Relaxed point defects in HfO2 (Pca21)

Each is one defect in a periodic cell, named by the atoms that it adds and removes. Nearby atoms may have rearranged, and its site needn't be the most stable one. Unless it was free, the lattice is the bulk crystal's, which may come from another functional.

Mo in place of one Hf atom (Hf31MoO64, charge +2), loosely relaxed in HSE06:
96
Lattice="10.4936 0 0 5.2468 -10.0611 0 5.2468 0 -10.1195" pbc="T T T"
Hf 15.934 -8.884 -10.09
Hf 13.301 -6.204 -10.086
Hf 10.683 -3.884 -10.1
Hf 15.895 -3.837 -10.111
Hf 8.098 -1.222 -10.062
Hf 13.287 -1.19 -10.116
Hf 18.455 -6.184 -10.049
O 19.957 -9.832 -8.948
O 9.292 -4.858 -8.851
O 14.528 -4.851 -8.853
O 6.71 -0.157 -8.883
O 14.602 -9.904 -8.838
O 11.912 -5.225 -8.833
O 17.149 -5.189 -8.844
O 12 -0.133 -8.827
O 11.153 -7.936 -8.464
O 16.452 -7.843 -8.326
O 8.572 -7.192 -8.302
O 13.818 -7.215 -8.309
O 5.979 -2.837 -8.328
O 11.226 -2.836 -8.341
O 8.611 -2.184 -8.298
O 13.85 -2.14 -8.328
Hf 12.978 -8.904 -7.586
Hf 10.315 -6.197 -7.571
Hf 15.548 -6.193 -7.552
Hf 7.698 -3.848 -7.558
Hf 12.944 -3.833 -7.575
Hf 5.104 -1.181 -7.575
Hf 18.169 -8.826 -7.521
Hf 10.36 -1.179 -7.541
O 9.07 -9.88 -6.366
O 14.316 -9.874 -6.316
O 6.446 -5.198 -6.318
O 11.69 -5.194 -6.318
O 9.083 -4.857 -6.329
O 14.304 -4.846 -6.317
O 6.461 -0.173 -6.336
O 11.686 -0.154 -6.277
O 12.369 -7.85 -5.859
O 7.131 -7.862 -5.765
O 9.761 -7.223 -5.808
O 15.013 -7.209 -5.771
O 7.155 -2.843 -5.788
O 12.395 -2.824 -5.807
O 4.536 -2.166 -5.798
O 9.778 -2.177 -5.775
Hf 10.667 -8.887 -5.06
Hf 13.272 -6.205 -5.051
Hf 5.413 -3.833 -5.053
Hf 15.896 -8.873 -5.007
Hf 8.048 -6.193 -5.049
Hf 10.674 -3.849 -5.039
Hf 8.038 -1.168 -5.049
Hf 13.29 -1.165 -5.047
O 9.281 -9.866 -3.799
O 14.522 -9.887 -3.779
O 6.65 -5.217 -3.789
O 11.92 -5.207 -3.779
O 9.284 -4.853 -3.793
O 14.537 -4.838 -3.799
O 6.655 -0.178 -3.799
O 11.919 -0.19 -3.727
O 11.22 -7.864 -3.283
O 8.577 -7.21 -3.25
O 5.967 -2.856 -3.254
O 11.215 -2.854 -3.252
O 3.345 -2.195 -3.277
O 8.583 -2.182 -3.25
O 5.974 -7.873 -3.23
O 13.859 -7.22 -3.246
Hf 5.099 -6.164 -2.599
Hf 7.714 -8.872 -2.514
Hf 12.929 -8.878 -2.526
Hf 10.319 -6.201 -2.515
Hf 7.699 -3.858 -2.515
Hf 12.948 -3.859 -2.51
Hf 5.061 -1.185 -2.525
Hf 10.29 -1.194 -2.529
O 9.027 -9.934 -1.26
O 3.823 -4.998 -1.256
O 9.066 -4.859 -1.255
O 6.443 -0.183 -1.253
O 14.33 -9.846 -1.232
O 6.443 -5.274 -1.249
O 11.674 -5.196 -1.242
O 1.061 -0.065 -1.185
O 12.424 -7.855 -0.738
O 9.749 -7.249 -0.745
O 7.166 -2.871 -0.723
O 1.902 -2.822 -0.745
O 4.532 -2.241 -0.748
O 9.769 -2.175 -0.745
O 7.129 -7.969 -0.616
O 4.641 -7.455 -0.634
Mo 5.435 -8.901 0

Mo in place of one Hf atom (Hf31MoO64, charge +1, atomic moments summing to 0.9 μB), loosely relaxed in HSE06:
96
Lattice="10.4936 0 0 5.2468 -10.0611 0 5.2468 0 -10.1195" pbc="T T T"
Mo 10.696 -8.86 -10.118
Hf 15.92 -8.882 -10.101
Hf 13.297 -6.194 -10.099
Hf 18.511 -6.212 -10.085
Hf 10.678 -3.858 -10.102
Hf 15.91 -3.846 -10.109
Hf 8.066 -1.198 -10.082
Hf 13.305 -1.166 -10.105
O 19.85 -9.823 -8.876
O 17.162 -5.203 -8.855
O 9.296 -4.854 -8.851
O 14.532 -4.854 -8.854
O 6.662 -0.175 -8.871
O 14.559 -9.892 -8.842
O 11.911 -5.224 -8.839
O 11.948 -0.16 -8.839
O 11.153 -7.946 -8.441
O 16.45 -7.866 -8.324
O 8.574 -7.191 -8.303
O 13.808 -7.221 -8.322
O 5.965 -2.846 -8.321
O 11.214 -2.846 -8.322
O 8.591 -2.18 -8.311
O 13.838 -2.153 -8.319
Hf 12.966 -8.908 -7.581
Hf 18.191 -8.862 -7.56
Hf 10.309 -6.197 -7.574
Hf 15.557 -6.206 -7.568
Hf 7.693 -3.851 -7.571
Hf 12.942 -3.841 -7.573
Hf 5.083 -1.169 -7.585
Hf 10.34 -1.18 -7.558
O 9.07 -9.885 -6.334
O 14.313 -9.882 -6.317
O 6.443 -5.206 -6.323
O 11.688 -5.199 -6.322
O 9.076 -4.86 -6.33
O 14.309 -4.853 -6.32
O 6.454 -0.174 -6.331
O 11.692 -0.17 -6.299
O 12.375 -7.856 -5.852
O 7.15 -7.873 -5.78
O 9.772 -7.222 -5.806
O 15.018 -7.218 -5.789
O 7.162 -2.852 -5.782
O 12.403 -2.838 -5.794
O 4.537 -2.175 -5.792
O 9.78 -2.18 -5.781
Hf 10.669 -8.886 -5.052
Hf 13.283 -6.209 -5.055
Hf 15.913 -8.877 -5.032
Hf 8.044 -6.204 -5.048
Hf 5.418 -3.844 -5.048
Hf 10.673 -3.849 -5.043
Hf 8.044 -1.179 -5.042
Hf 13.297 -1.176 -5.043
O 9.293 -9.873 -3.789
O 14.54 -9.884 -3.78
O 6.663 -5.212 -3.788
O 11.922 -5.205 -3.789
O 9.292 -4.85 -3.793
O 14.543 -4.851 -3.791
O 6.672 -0.169 -3.795
O 11.926 -0.186 -3.75
O 5.974 -7.871 -3.259
O 11.221 -7.866 -3.276
O 8.581 -7.207 -3.252
O 13.846 -7.217 -3.265
O 5.969 -2.847 -3.255
O 11.214 -2.847 -3.254
O 3.348 -2.19 -3.264
O 8.589 -2.174 -3.242
Hf 7.707 -8.875 -2.521
Hf 12.945 -8.874 -2.515
Hf 5.088 -6.197 -2.545
Hf 10.321 -6.203 -2.519
Hf 12.948 -3.857 -2.516
Hf 7.697 -3.849 -2.514
Hf 5.073 -1.179 -2.518
Hf 10.313 -1.18 -2.515
O 9.047 -9.906 -1.257
O 6.452 -5.228 -1.254
O 11.688 -5.201 -1.255
O 3.826 -4.923 -1.256
O 9.074 -4.849 -1.258
O 6.456 -0.177 -1.258
O 14.352 -9.837 -1.226
O 1.126 -0.076 -1.214
O 7.106 -7.909 -0.682
O 12.391 -7.864 -0.735
O 4.559 -7.335 -0.717
O 9.746 -7.234 -0.741
O 7.168 -2.851 -0.716
O 1.902 -2.823 -0.745
O 4.533 -2.204 -0.734
O 9.782 -2.168 -0.73

Mo in place of one Hf atom (Hf31MoO64, atomic moments summing to 1.9 μB), relaxed in HSE06:
96
Lattice="10.4936 0 0 5.2468 -10.0611 0 5.2468 0 -10.1195" pbc="T T T"
Mo 10.705 -8.904 -10.076
Hf 15.914 -8.888 -10.108
Hf 13.283 -6.21 -10.104
Hf 18.548 -6.228 -10.093
Hf 10.672 -3.852 -10.101
Hf 15.916 -3.86 -10.105
Hf 8.047 -1.179 -10.103
Hf 13.304 -1.163 -10.11
O 14.531 -9.881 -8.851
O 19.784 -9.854 -8.864
O 6.642 -0.185 -8.854
O 11.919 -5.208 -8.845
O 17.165 -5.211 -8.849
O 14.538 -4.851 -8.847
O 9.298 -4.849 -8.843
O 11.912 -0.182 -8.848
O 11.211 -7.881 -8.388
O 16.45 -7.879 -8.32
O 8.577 -7.199 -8.291
O 13.826 -7.216 -8.318
O 5.957 -2.851 -8.312
O 11.205 -2.848 -8.309
O 8.577 -2.178 -8.312
O 13.829 -2.169 -8.314
Hf 12.944 -8.892 -7.582
Hf 18.188 -8.883 -7.578
Hf 10.318 -6.202 -7.578
Hf 15.566 -6.206 -7.577
Hf 7.693 -3.857 -7.572
Hf 12.943 -3.849 -7.573
Hf 5.068 -1.169 -7.583
Hf 10.319 -1.175 -7.573
O 9.068 -9.886 -6.326
O 14.312 -9.882 -6.323
O 6.444 -5.211 -6.317
O 11.693 -5.205 -6.32
O 9.073 -4.854 -6.319
O 14.315 -4.852 -6.315
O 6.447 -0.176 -6.324
O 11.694 -0.18 -6.314
O 7.159 -7.879 -5.787
O 12.395 -7.868 -5.816
O 9.786 -7.217 -5.793
O 15.025 -7.218 -5.792
O 7.161 -2.852 -5.78
O 12.408 -2.847 -5.782
O 4.537 -2.183 -5.784
O 9.784 -2.181 -5.784
Hf 10.671 -8.887 -5.044
Hf 15.918 -8.883 -5.047
Hf 8.047 -6.207 -5.046
Hf 13.296 -6.209 -5.045
Hf 5.424 -3.857 -5.038
Hf 10.671 -3.852 -5.041
Hf 8.048 -1.179 -5.044
Hf 13.297 -1.177 -5.041
O 9.298 -9.885 -3.792
O 14.545 -9.884 -3.792
O 6.679 -5.209 -3.784
O 11.924 -5.209 -3.79
O 9.3 -4.853 -3.787
O 14.55 -4.862 -3.779
O 6.678 -0.175 -3.791
O 11.92 -0.184 -3.77
O 5.967 -7.873 -3.277
O 11.215 -7.875 -3.262
O 8.59 -7.217 -3.261
O 13.835 -7.221 -3.259
O 5.964 -2.845 -3.253
O 3.342 -2.189 -3.253
O 11.211 -2.848 -3.249
O 8.59 -2.178 -3.249
Hf 7.686 -8.874 -2.509
Hf 12.952 -8.886 -2.511
Hf 5.079 -6.227 -2.496
Hf 10.321 -6.207 -2.514
Hf 7.698 -3.852 -2.512
Hf 12.945 -3.863 -2.511
Hf 5.074 -1.174 -2.517
Hf 10.32 -1.168 -2.506
O 9.067 -9.888 -1.262
O 14.341 -9.873 -1.26
O 6.445 -5.204 -1.255
O 11.692 -5.212 -1.259
O 9.067 -4.856 -1.257
O 6.455 -0.182 -1.26
O 3.824 -4.877 -1.249
O 1.193 -0.152 -1.224
O 7.13 -7.868 -0.744
O 12.395 -7.882 -0.725
O 4.533 -7.256 -0.703
O 9.767 -7.222 -0.73
O 1.911 -2.846 -0.727
O 7.16 -2.845 -0.719
O 4.531 -2.185 -0.726
O 9.783 -2.185 -0.723

Mo in place of one Hf atom (Hf31MoO64, charge -1, atomic moments summing to 2.8 μB), relaxed in HSE06:
96
Lattice="10.4936 0 0 5.2468 -10.0611 0 5.2468 0 -10.1195" pbc="T T T"
Hf 15.903 -8.883 -10.115
Hf 13.296 -6.189 -10.112
Hf 18.565 -6.233 -10.108
Hf 10.662 -3.851 -10.116
Hf 15.924 -3.866 -10.11
Hf 13.294 -1.169 -10.118
Mo 10.817 -8.798 -9.93
O 14.529 -9.88 -8.862
O 19.773 -9.875 -8.872
O 11.903 -0.185 -8.865
O 11.909 -5.213 -8.847
O 17.16 -5.219 -8.848
O 9.284 -4.831 -8.848
O 14.536 -4.846 -8.847
O 6.674 -0.19 -8.82
O 16.451 -7.885 -8.313
O 8.577 -7.189 -8.29
O 13.828 -7.212 -8.321
O 5.954 -2.851 -8.313
O 11.207 -2.851 -8.321
O 8.576 -2.176 -8.315
O 13.829 -2.181 -8.301
O 11.206 -7.861 -8.142
Hf 12.957 -8.881 -7.552
Hf 18.201 -8.893 -7.607
Hf 15.571 -6.206 -7.582
Hf 7.686 -3.85 -7.584
Hf 12.942 -3.853 -7.573
Hf 5.067 -1.159 -7.597
Hf 10.314 -1.176 -7.597
Hf 10.298 -6.166 -7.548
O 9.079 -9.873 -6.331
O 14.332 -9.887 -6.333
O 6.44 -5.211 -6.319
O 11.693 -5.2 -6.307
O 14.317 -4.85 -6.318
O 9.058 -4.845 -6.311
O 6.454 -0.185 -6.312
O 11.707 -0.186 -6.345
O 7.171 -7.885 -5.797
O 15.033 -7.214 -5.797
O 7.158 -2.852 -5.786
O 12.408 -2.849 -5.781
O 4.538 -2.178 -5.785
O 9.789 -2.183 -5.802
O 12.435 -7.898 -5.733
O 9.791 -7.192 -5.748
Hf 15.928 -8.894 -5.068
Hf 8.052 -1.18 -5.051
Hf 13.298 -1.171 -5.056
Hf 10.674 -8.881 -5.048
Hf 8.041 -6.216 -5.034
Hf 13.305 -6.206 -5.031
Hf 5.422 -3.855 -5.043
Hf 10.668 -3.841 -5.026
O 9.29 -9.884 -3.8
O 14.547 -9.879 -3.823
O 6.682 -5.199 -3.791
O 11.925 -5.21 -3.788
O 9.303 -4.861 -3.788
O 14.55 -4.861 -3.783
O 6.67 -0.191 -3.79
O 11.911 -0.175 -3.822
O 5.962 -7.875 -3.286
O 5.954 -2.846 -3.255
O 3.328 -2.183 -3.259
O 8.591 -2.209 -3.297
O 11.191 -7.889 -3.249
O 8.575 -7.216 -3.243
O 13.827 -7.215 -3.247
O 11.204 -2.851 -3.243
Hf 7.665 -8.899 -2.512
Hf 12.943 -8.903 -2.518
Hf 5.072 -6.24 -2.484
Hf 10.319 -6.214 -2.519
Hf 7.698 -3.851 -2.523
Hf 12.941 -3.857 -2.511
Hf 5.066 -1.169 -2.524
Hf 10.31 -1.151 -2.493
O 14.199 -10.019 -1.364
O 9.07 -9.866 -1.266
O 6.451 -5.199 -1.26
O 11.701 -5.222 -1.266
O 3.828 -4.846 -1.257
O 9.072 -4.848 -1.264
O 1.247 -0.239 -1.297
O 6.397 -0.173 -1.262
O 12.408 -7.896 -0.718
O 7.185 -7.847 -0.749
O 4.537 -7.2 -0.72
O 9.793 -7.193 -0.716
O 1.922 -2.875 -0.708
O 7.148 -2.845 -0.737
O 4.521 -2.178 -0.731
O 9.785 -2.21 -0.719
Hf 2.778 -1.161 -0.011

Mo in place of one Hf atom (Hf31MoO64, charge -2, atomic moments summing to 1.9 μB), relaxed in HSE06:
96
Lattice="10.4936 0 0 5.2468 -10.0611 0 5.2468 0 -10.1195" pbc="T T T"
Hf 18.593 -6.25 -10.105
Hf 13.292 -6.196 -10.111
Hf 15.928 -3.87 -10.105
Hf 10.652 -3.837 -10.112
Hf 13.305 -1.159 -10.111
Mo 11.024 -8.809 -9.85
O 14.53 -9.9 -8.898
O 19.79 -9.886 -8.878
O 17.159 -5.24 -8.855
O 11.905 -0.186 -8.873
O 11.896 -5.236 -8.84
O 9.278 -4.827 -8.846
O 14.53 -4.837 -8.847
O 6.639 -0.361 -8.768
O 16.441 -7.902 -8.306
O 8.557 -7.176 -8.274
O 13.826 -7.189 -8.319
O 5.929 -2.906 -8.286
O 11.212 -2.859 -8.317
O 8.589 -2.201 -8.325
O 13.824 -2.193 -8.294
O 11.114 -7.901 -7.978
Hf 12.885 -8.88 -7.636
Hf 18.221 -8.902 -7.623
Hf 15.567 -6.21 -7.588
Hf 7.676 -3.855 -7.589
Hf 12.939 -3.868 -7.571
Hf 5.057 -1.171 -7.596
Hf 10.305 -1.174 -7.607
Hf 10.286 -6.157 -7.528
O 14.336 -9.891 -6.375
O 11.72 -0.2 -6.359
O 9.083 -9.874 -6.336
O 6.439 -5.221 -6.313
O 11.69 -5.194 -6.299
O 14.318 -4.852 -6.311
O 9.051 -4.837 -6.305
O 6.452 -0.189 -6.3
O 7.181 -7.898 -5.808
O 15.041 -7.209 -5.798
O 7.159 -2.85 -5.788
O 12.41 -2.852 -5.776
O 4.533 -2.186 -5.765
O 9.792 -2.18 -5.808
O 12.448 -7.896 -5.695
O 9.785 -7.165 -5.71
Hf 10.688 -8.863 -5.068
Hf 15.919 -8.902 -5.107
Hf 8.05 -1.159 -5.077
Hf 13.301 -1.172 -5.062
Hf 8.033 -6.219 -5.034
Hf 13.319 -6.216 -5.016
Hf 5.425 -3.862 -5.032
Hf 10.668 -3.833 -5.018
O 9.289 -9.879 -3.82
O 14.542 -9.869 -3.849
O 6.701 -5.187 -3.781
O 11.932 -5.207 -3.783
O 9.308 -4.852 -3.782
O 14.569 -4.87 -3.767
O 6.666 -0.191 -3.791
O 11.897 -0.19 -3.828
O 5.955 -7.872 -3.346
O 8.586 -7.21 -3.259
O 5.955 -2.834 -3.255
O 3.322 -2.178 -3.256
O 8.597 -2.201 -3.313
O 11.185 -7.888 -3.239
O 13.832 -7.207 -3.213
O 11.202 -2.849 -3.236
Hf 7.661 -8.887 -2.554
Hf 12.935 -8.903 -2.525
Hf 10.32 -6.207 -2.522
Hf 12.947 -3.858 -2.503
Hf 7.699 -3.831 -2.518
Hf 5.06 -1.156 -2.534
Hf 10.303 -1.138 -2.494
Hf 5.1 -6.274 -2.439
O 8.909 0 -1.408
O 9.055 -9.848 -1.29
O 11.699 -5.217 -1.269
O 6.442 -5.145 -1.257
O 9.066 -4.848 -1.263
O 1.232 -0.187 -1.282
O 6.373 -0.16 -1.266
O 3.823 -4.843 -1.249
O 7.18 -7.739 -0.914
O 12.423 -7.904 -0.712
O 4.59 -7.184 -0.672
O 9.806 -7.182 -0.707
O 1.918 -2.861 -0.708
O 7.149 -2.823 -0.732
O 4.517 -2.171 -0.74
O 9.792 -2.213 -0.72
Hf 10.652 -8.878 -0.001
Hf 2.775 -1.137 -0.015

Mo in place of one Hf atom (Hf31MoO64, charge -3, atomic moments summing to 1 μB), loosely relaxed in HSE06:
96
Lattice="10.4936 0 0 5.2468 -10.0611 0 5.2468 0 -10.1195" pbc="T T T"
Hf 15.876 -3.896 -10.112
Hf 10.634 -3.823 -10.111
Hf 13.128 -6.406 -9.979
Mo 11.14 -8.606 -9.835
O 14.531 -9.899 -8.904
O 19.775 -9.86 -8.886
O 17.144 -5.224 -8.854
O 9.263 -4.824 -8.864
O 11.899 -0.182 -8.892
O 11.875 -5.196 -8.802
O 14.512 -4.85 -8.832
O 6.645 -0.28 -8.813
O 16.428 -7.896 -8.317
O 8.552 -7.166 -8.287
O 5.934 -2.877 -8.304
O 11.214 -2.846 -8.316
O 8.578 -2.193 -8.339
O 13.83 -2.182 -8.299
O 13.803 -7.146 -8.147
O 11.057 -8.012 -7.798
Hf 12.895 -8.886 -7.608
Hf 18.23 -8.904 -7.649
Hf 10.301 -6.188 -7.555
Hf 15.574 -6.195 -7.577
Hf 12.957 -3.869 -7.576
Hf 7.678 -3.848 -7.599
Hf 10.306 -1.179 -7.62
Hf 5.067 -1.136 -7.63
O 9.094 -9.877 -6.352
O 14.35 -9.904 -6.379
O 11.737 -0.216 -6.391
O 6.452 -5.221 -6.308
O 11.713 -5.227 -6.294
O 9.071 -4.848 -6.331
O 14.338 -4.833 -6.297
O 6.478 -0.228 -6.302
O 7.195 -7.909 -5.836
O 15.062 -7.201 -5.782
O 7.175 -2.87 -5.786
O 12.414 -2.871 -5.778
O 4.548 -2.19 -5.784
O 9.798 -2.196 -5.815
O 9.795 -7.153 -5.7
O 12.485 -7.934 -5.622
Hf 10.698 -8.859 -5.092
Hf 15.92 -8.915 -5.143
Hf 8.058 -1.18 -5.068
Hf 13.316 -1.191 -5.095
Hf 8.041 -6.224 -5.047
Hf 13.338 -6.213 -5.007
Hf 5.432 -3.864 -5.022
Hf 10.675 -3.86 -5.027
O 14.548 -9.886 -3.861
O 11.893 -0.221 -3.872
O 9.297 -9.9 -3.849
O 6.722 -5.197 -3.767
O 11.941 -5.209 -3.778
O 9.315 -4.874 -3.794
O 14.594 -4.892 -3.764
O 6.667 -0.197 -3.798
O 5.939 -7.895 -3.429
O 8.588 -7.241 -3.302
O 5.951 -2.835 -3.259
O 3.321 -2.192 -3.278
O 8.588 -2.218 -3.302
O 11.16 -7.898 -3.221
O 13.834 -7.21 -3.202
O 11.189 -2.856 -3.245
Hf 7.651 -8.928 -2.627
Hf 12.922 -8.894 -2.538
Hf 10.26 -6.224 -2.487
Hf 7.704 -3.857 -2.477
Hf 12.936 -3.858 -2.504
Hf 5.063 -1.163 -2.547
Hf 10.302 -1.141 -2.494
Hf 5.136 -6.316 -2.429
O 14.153 -10.049 -1.421
O 9.039 -9.846 -1.315
O 11.673 -5.233 -1.259
O 9.055 -4.859 -1.265
O 3.791 -4.83 -1.256
O 1.244 -0.169 -1.313
O 6.368 -0.163 -1.28
O 7.049 -7.665 -1.163
O 6.386 -5.118 -1.238
O 4.502 -2.161 -0.753
O 12.389 -7.893 -0.722
O 4.535 -7.175 -0.69
O 9.709 -7.227 -0.67
O 1.892 -2.855 -0.725
O 7.138 -2.805 -0.726
O 9.784 -2.208 -0.723
Hf 10.644 -8.889 -0.014
Hf 13.324 -6.228 -0.003
Hf 2.749 -1.125 -0.039
Hf 8.065 -1.144 0.001

Mo in place of one Hf atom (Hf31MoO64, charge -4), loosely relaxed in HSE06:
96
Lattice="10.4936 0 0 5.2468 -10.0611 0 5.2468 0 -10.1195" pbc="T T T"
Hf 15.88 -3.889 -10.114
Hf 13.136 -6.459 -9.945
Mo 11.273 -8.657 -9.831
O 14.568 -9.931 -8.909
O 19.756 -9.893 -8.873
O 17.144 -5.227 -8.853
O 9.259 -4.823 -8.865
O 11.9 -0.187 -8.899
O 11.87 -5.217 -8.808
O 14.513 -4.859 -8.829
O 6.627 -0.349 -8.782
O 16.426 -7.9 -8.319
O 8.54 -7.162 -8.275
O 5.919 -2.901 -8.288
O 11.214 -2.861 -8.315
O 8.582 -2.2 -8.33
O 13.824 -2.206 -8.301
O 13.822 -7.141 -8.101
O 11.035 -8.011 -7.77
Hf 18.232 -8.911 -7.659
Hf 12.868 -8.872 -7.636
Hf 10.297 -6.193 -7.559
Hf 15.584 -6.193 -7.572
Hf 12.955 -3.891 -7.585
Hf 7.678 -3.841 -7.605
Hf 5.053 -1.153 -7.618
Hf 10.304 -1.194 -7.623
O 9.09 -9.877 -6.351
O 14.353 -9.911 -6.39
O 11.742 -0.222 -6.403
O 6.458 -5.223 -6.299
O 11.717 -5.233 -6.293
O 9.073 -4.843 -6.333
O 14.342 -4.83 -6.291
O 6.469 -0.221 -6.295
O 7.199 -7.912 -5.844
O 15.075 -7.194 -5.77
O 7.173 -2.865 -5.79
O 12.415 -2.873 -5.786
O 4.546 -2.193 -5.774
O 9.799 -2.197 -5.805
O 9.796 -7.14 -5.692
O 12.49 -7.926 -5.591
Hf 15.919 -8.92 -5.163
Hf 10.702 -8.848 -5.096
Hf 8.043 -6.225 -5.05
Hf 8.051 -1.172 -5.081
Hf 13.312 -1.192 -5.098
Hf 13.356 -6.212 -4.989
Hf 5.435 -3.871 -5.01
Hf 10.68 -3.864 -5.031
O 9.293 -9.898 -3.861
O 14.542 -9.883 -3.872
O 11.889 -0.217 -3.891
O 6.743 -5.189 -3.767
O 11.951 -5.202 -3.771
O 9.323 -4.875 -3.8
O 14.61 -4.899 -3.754
O 6.664 -0.193 -3.799
O 5.938 -7.901 -3.455
O 8.595 -7.244 -3.314
O 11.183 -2.854 -3.253
O 5.946 -2.828 -3.261
O 3.313 -2.187 -3.283
O 8.573 -2.216 -3.311
O 11.159 -7.895 -3.209
O 13.845 -7.212 -3.18
Hf 7.637 -8.918 -2.625
Hf 12.918 -8.893 -2.542
Hf 10.257 -6.215 -2.485
Hf 7.702 -3.853 -2.467
Hf 12.934 -3.841 -2.481
Hf 5.056 -1.156 -2.55
Hf 10.286 -1.144 -2.511
Hf 5.166 -6.353 -2.383
O 14.145 -10.051 -1.431
O 1.221 -0.192 -1.361
O 9.063 -9.81 -1.345
O 11.675 -5.233 -1.256
O 9.07 -4.843 -1.277
O 6.37 -0.163 -1.283
O 7.011 -7.589 -1.235
O 6.369 -5.077 -1.249
O 3.785 -4.825 -1.248
O 4.49 -2.144 -0.766
O 12.391 -7.898 -0.717
O 4.537 -7.166 -0.659
O 9.715 -7.221 -0.668
O 1.877 -2.837 -0.722
O 7.131 -2.795 -0.722
O 9.774 -2.208 -0.729
Hf 10.641 -8.892 -0.02
Hf 13.331 -6.234 0.001
Hf 5.367 -3.802 0
Hf 8.068 -1.141 -0.002
Hf 2.721 -1.024 -0.037
